Relaxed structures from a DFT study of these cases:
- MoCl5 adsorbed on a full inhibitor layer of butylphosphonic acid (bound by BuPO3H2 + OH* → PC4H10O3* + H2O; 4.7 per nm²) on amorphous Ta2O5 with 4.7 OH per nm²
- the reaction [C4H9O3P]H* + MoCl5 → [C4H9O3P]MoCl4* + HCl at a full inhibitor layer of butylphosphonic acid (bound by BuPO3H2 + OH* → PC4H10O3* + H2O; 4.7 per nm²) on amorphous Ta2O5 with 4.7 OH per nm²
- the reaction MoCl5 → MoCl4* + Cl* at a full inhibitor layer of butylphosphonic acid (bound by BuPO3H2 + OH* → PC4H10O3* + H2O; 4.7 per nm²) on amorphous Ta2O5 with 4.7 OH per nm²
- MoCl5 adsorbed on a full inhibitor layer of butylphosphonic acid (bound by BuPO3H2 + OH* → PC4H10O3* + H2O; 4.7 per nm²), less one molecule per cell, on amorphous Ta2O5 with 4.7 OH per nm²
- the reaction [C4H9O3P]H* + MoCl5 → [C4H9O3P]MoCl4* + HCl at a full inhibitor layer of butylphosphonic acid (bound by BuPO3H2 + OH* → PC4H10O3* + H2O; 4.7 per nm²), less one molecule per cell, on amorphous Ta2O5 with 4.7 OH per nm²
- the reaction O-H* + MoCl5 → O-MoCl4* + HCl at a full inhibitor layer of butylphosphonic acid (bound by BuPO3H2 + OH* → PC4H10O3* + H2O; 4.7 per nm²), less one molecule per cell, on amorphous Ta2O5 with 4.7 OH per nm²

They can include metastable forms and reference structures, such as a clean host or a free molecule. Learned potentials proposed many of the starting structures, and made any amorphous part.

A slab (C20H57O76P5Ta24), relaxed in r2SCAN+rVV10 with the first 49 atoms held:
182
Lattice="11.1278 0 0 -0.443 11.4116 0 0 0 32.5" pbc="T T F"
H 3.724 9.519 6
H 2.882 7.387 6.176
O 2.842 9.295 6.318
O 2.924 6.495 6.567
H 0.595 9.244 6.573
H 1.854 0.684 7.546
O 0.745 9.534 7.479
H 6.773 5.905 7.679
O 9.882 7.999 7.74
O 7.698 6.181 7.752
O 4.599 10.291 7.785
O 2.536 0.328 8.125
O 4.84 5.154 8.054
Ta 2.679 9.712 8.248
Ta 3.183 6.081 8.387
O 7.596 0.341 8.471
O 9.711 10.951 8.577
H 5.228 4.593 8.747
O 1.61 5.16 8.701
O 10.525 2.332 8.774
O 10.202 5.142 8.752
Ta 9.133 6.652 8.841
O 3.209 7.957 8.753
Ta 5.841 0.005 9.033
O 1.934 2.64 8.963
Ta 10.502 9.309 9.037
O 4.866 1.625 9.154
Ta 9.224 1.087 9.33
Ta 0.371 3.85 9.551
O 7.918 2.576 9.663
O 1.227 9.525 9.707
Ta 3.028 1.444 9.814
O 8.508 8.423 9.819
O 3.427 10.754 9.916
O -0.254 7.551 10.129
O 3.652 5.793 10.381
O 8.093 5.995 10.474
O 5.946 4.169 10.618
O 5.814 10.594 10.649
Ta 7.89 4.029 10.814
O 9.86 3.814 10.904
O 9.649 0.663 11.041
O 5.704 8.032 10.97
O 10.435 9.963 11.014
O 1.763 1.004 11.234
O 3.557 2.826 11.165
O 1.224 3.877 11.188
Ta 7.494 7.897 11.373
O 2.809 8.551 11.393
Ta 0.806 8.461 11.528
Ta 4.317 4.609 11.578
Ta 4.331 9.563 11.587
Ta -0.27 11.359 12.306
O 1.334 6.801 12.412
O -0.065 1.984 12.542
O 7.615 9.408 12.546
O 8.052 3.766 12.62
O 10.145 7.985 12.583
O 3.669 11.031 12.628
Ta 1.993 2.603 12.691
O 0.954 9.91 12.773
Ta 10.118 3.574 12.939
O 2.895 4.633 12.974
O 5.453 5.323 12.957
O 7.784 6.785 12.987
O 10.499 5.405 13.247
O 4.854 8.775 13.25
O 1.626 0.793 13.741
O 3.53 2.241 13.692
O 9.695 10.992 13.723
O 0.868 3.719 13.889
Ta 1.469 5.713 13.906
O 7.785 0.638 14.08
H 8.418 1.381 14.067
Ta 9.703 7.098 14.131
Ta 8.044 10.104 14.233
Ta 3.459 0.324 14.281
Ta 6.681 5.749 14.331
O 9.297 2.92 14.516
O 2.966 6.939 14.521
O 5.25 0.899 14.782
O 0.249 7.043 14.937
Ta 4.171 8.251 14.93
O 8.842 8.582 15.028
O 3.232 9.903 15.013
O 8.573 5.67 15.094
O 5.808 7.103 15.217
O 6.393 10.03 15.21
O 6.712 4.234 15.415
Ta 6.662 0.512 15.86
O 1.701 5.095 15.968
Ta 8.534 3.713 16.107
O 3.134 0.751 16.327
H 0.498 0.169 16.362
O 7.326 2.158 16.4
O 10.393 4.545 16.424
O 8.247 11.273 16.411
H 3.4 5.419 16.807
H 10.191 9.35 16.762
H 0.339 7.139 16.947
O 9.739 2.18 17.001
P 0.573 5.035 17.015
O 4.004 8.208 16.959
O 5.406 0.13 17.339
O 4.215 5.69 17.284
C -0.371 11.338 17.341
P 9.595 0.705 17.367
H 0.67 9.488 17.47
P 3.87 0.268 17.576
O 0.343 6.46 17.644
H 3.243 9.501 17.626
C -0.368 9.819 17.568
H 1.27 3.022 17.925
O 8.065 4.354 17.933
H 0.686 0.443 18.085
P 4.062 7.087 18.074
O 2.894 10.313 18.088
H 5.457 4.553 18.16
H 6.461 7.054 18.162
C 1.101 4.01 18.367
H 3.907 2.379 18.609
H 2.061 4.402 18.72
H 6.093 9.386 18.728
O 9.012 0.583 18.804
C 3.638 1.374 18.944
O 5.755 3.992 18.902
C 5.651 7.271 18.867
H 10.268 8.26 18.937
C 10.208 9.351 18.914
O 2.916 7.144 18.989
H 9.148 9.611 18.985
H 8.429 1.376 19.115
H 10.242 3.647 19.108
H 2.571 1.375 19.186
P 7.306 3.854 19.195
C 0.089 3.932 19.511
C 5.807 8.662 19.498
O 7.584 2.454 19.619
H 5.662 6.51 19.651
H 5.537 0.985 19.885
H 4.841 8.994 19.896
H -0.016 4.925 19.961
H 0.897 9.689 20.045
H 0.606 1.936 20.098
H 7.723 6.008 20.14
C -0.17 9.915 20.115
C 4.479 0.965 20.158
H 7.795 8.308 20.25
H -0.295 10.998 20.193
H 3.791 11.348 20.441
C 7.76 4.981 20.508
H 7.348 10.765 20.535
C 0.508 2.921 20.57
C 6.83 8.664 20.628
H 8.812 4.76 20.708
H 1.501 3.187 20.947
H 4.468 2.92 21.041
H 10.582 9.484 21.045
C 4.256 1.891 21.348
C 7 10.033 21.266
H 9.658 2.522 21.363
H 6.507 7.939 21.384
H 3.202 1.861 21.642
H 5.917 5.169 21.619
C 10.646 2.822 21.722
H 6.051 10.39 21.672
C 6.938 4.808 21.785
H 6.853 3.743 22.023
H 7.724 10.006 22.083
H 6.186 1.501 22.25
H 10.547 3.783 22.234
C 5.131 1.509 22.534
H 10.971 2.086 22.46
H 7.714 6.589 22.715
H 4.88 0.51 22.9
C 7.557 5.537 22.972
H 8.551 5.119 23.164
H 5.006 2.207 23.364
H 5.712 5.867 24.061
C 6.7 5.43 24.225
H 6.555 4.385 24.51
H 7.157 5.946 25.07

A slab (C20Cl4H56MoO76P5Ta24, net moment 1 μB), relaxed in r2SCAN+rVV10 with the first 49 atoms held:
186
Lattice="11.1278 0 0 -0.443 11.4116 0 0 0 32.5" pbc="T T F"
H 3.724 9.519 6
H 2.882 7.387 6.176
O 2.842 9.295 6.318
O 2.924 6.495 6.567
H 0.595 9.244 6.573
H 1.854 0.684 7.546
O 0.745 9.534 7.479
H 6.773 5.905 7.679
O 9.882 7.999 7.74
O 7.698 6.181 7.752
O 4.599 10.291 7.785
O 2.536 0.328 8.125
O 4.84 5.154 8.054
Ta 2.679 9.712 8.248
Ta 3.183 6.081 8.387
O 7.596 0.341 8.471
O 9.711 10.951 8.577
H 5.228 4.593 8.747
O 1.61 5.16 8.701
O 10.525 2.332 8.774
O 10.202 5.142 8.752
Ta 9.133 6.652 8.841
O 3.209 7.957 8.753
Ta 5.841 0.005 9.033
O 1.934 2.64 8.963
Ta 10.502 9.309 9.037
O 4.866 1.625 9.154
Ta 9.224 1.087 9.33
Ta 0.371 3.85 9.551
O 7.918 2.576 9.663
O 1.227 9.525 9.707
Ta 3.028 1.444 9.814
O 8.508 8.423 9.819
O 3.427 10.754 9.916
O -0.254 7.551 10.129
O 3.652 5.793 10.381
O 8.093 5.995 10.474
O 5.946 4.169 10.618
O 5.814 10.594 10.649
Ta 7.89 4.029 10.814
O 9.86 3.814 10.904
O 9.649 0.663 11.041
O 5.704 8.032 10.97
O 10.435 9.963 11.014
O 1.763 1.004 11.234
O 3.557 2.826 11.165
O 1.224 3.877 11.188
Ta 7.494 7.897 11.373
O 2.809 8.551 11.393
Ta 0.798 8.449 11.533
Ta 4.316 4.613 11.583
Ta 4.327 9.561 11.58
Ta -0.26 11.358 12.297
O 1.322 6.794 12.397
O 7.594 9.426 12.524
O -0.067 1.979 12.559
O 8.053 3.724 12.617
O 10.119 7.987 12.564
Ta 1.995 2.605 12.69
O 3.68 11.015 12.653
O 0.947 9.903 12.78
Ta 10.115 3.579 12.947
O 2.894 4.629 12.968
O 5.449 5.335 12.966
O 7.77 6.791 12.986
O 10.487 5.408 13.258
O 4.857 8.76 13.251
O 3.543 2.239 13.687
O 9.69 11.014 13.707
O 1.645 0.79 13.754
O 0.869 3.717 13.874
Ta 1.454 5.712 13.916
H 8.428 1.416 14.042
O 7.789 0.683 14.056
Ta 9.716 7.12 14.138
Ta 8.038 10.129 14.199
Ta 3.484 0.341 14.299
Ta 6.667 5.781 14.34
O 2.957 6.941 14.498
O 9.328 3.046 14.578
O 5.269 0.922 14.79
O 0.263 7.076 14.894
Ta 4.156 8.244 14.904
O 8.819 8.609 14.997
O 3.252 9.898 15.05
O 8.56 5.722 15.117
O 5.801 7.132 15.247
O 6.433 10.079 15.235
O 6.704 4.291 15.445
H 10.724 9.995 15.612
Ta 6.705 0.579 15.858
O 1.619 5.065 15.906
H 0.642 0.825 16.204
Ta 8.526 3.827 16.166
O 3.191 0.747 16.363
O 7.344 2.227 16.388
O 8.303 11.384 16.383
H 1.028 9.921 16.593
C -0.042 10.136 16.629
O 10.315 4.799 16.664
C 0.24 0.198 17.006
O 9.731 2.317 17.011
O 4.057 8.151 16.99
P 0.649 4.942 17.065
H 10.544 8.154 17.142
O 5.473 0.135 17.347
P 9.711 0.812 17.273
P 3.938 0.248 17.599
H 1.142 2.704 17.615
H 6.691 8.32 17.584
C 10.405 9.15 17.567
H 9.326 9.329 17.568
H 3.309 9.477 17.572
O 4.611 5.759 17.784
H 0.806 0.444 17.909
O 0.818 6.291 17.898
O 7.999 4.394 18.017
P 4.684 7.208 18.04
O 2.981 10.264 18.074
C 1.151 3.641 18.174
H 5.306 4.316 18.222
H 2.188 3.863 18.444
H 0.072 6.496 18.474
C 6.296 7.859 18.498
O 5.712 3.485 18.587
H 6.94 7.002 18.717
O 9.309 0.59 18.763
H 3.782 2.292 18.779
C 3.685 1.24 19.043
H 0.903 9.009 18.99
C -0.173 9.192 18.984
H 8.676 1.323 19.112
H 10.337 3.469 19.107
P 7.171 3.686 19.14
H 8.213 9.703 19.219
O 3.726 7.571 19.342
H 2.657 1.055 19.366
C 0.252 3.583 19.415
H 5.717 9.75 19.374
H -0.346 10.159 19.463
O 7.743 2.388 19.597
H 10.477 8.445 19.623
C 6.29 8.86 19.656
H 5.693 1.112 19.81
H 0.533 1.498 19.868
H 0.327 4.534 19.954
C 4.685 0.856 20.141
C 7.697 9.258 20.07
H 6.307 5.618 20.205
H 8.253 8.352 20.341
H 4.214 11.185 20.297
C 0.613 2.462 20.382
H 8.779 6.044 20.387
C 6.996 4.826 20.513
H 5.783 8.429 20.526
H 1.655 2.578 20.693
Cl 3.382 4.955 20.715
Mo 3.041 7.227 20.982
H 7.203 11.171 20.95
C 8.257 5.425 21.129
C 7.705 10.242 21.228
H 9.793 2.308 21.318
H 4.402 2.628 21.315
H 6.449 4.249 21.268
Cl 0.865 6.769 21.349
H 8.952 4.629 21.412
C 4.396 1.546 21.466
Cl 2.588 9.442 21.472
H 8.727 10.496 21.519
C 10.838 2.444 21.607
H 3.387 1.283 21.805
H 7.163 7.026 22.05
H 7.194 9.832 22.104
H 6.422 1.458 22.224
H 10.92 3.382 22.163
H -0.019 1.632 22.285
C 7.89 6.263 22.352
H 9.545 7.664 22.378
C 5.414 1.171 22.533
H 5.415 0.092 22.709
Cl 4.369 7.156 22.799
C 9.069 6.933 23.036
H 7.363 5.618 23.065
H 9.827 6.202 23.328
H 5.196 1.664 23.481
H 8.752 7.461 23.937
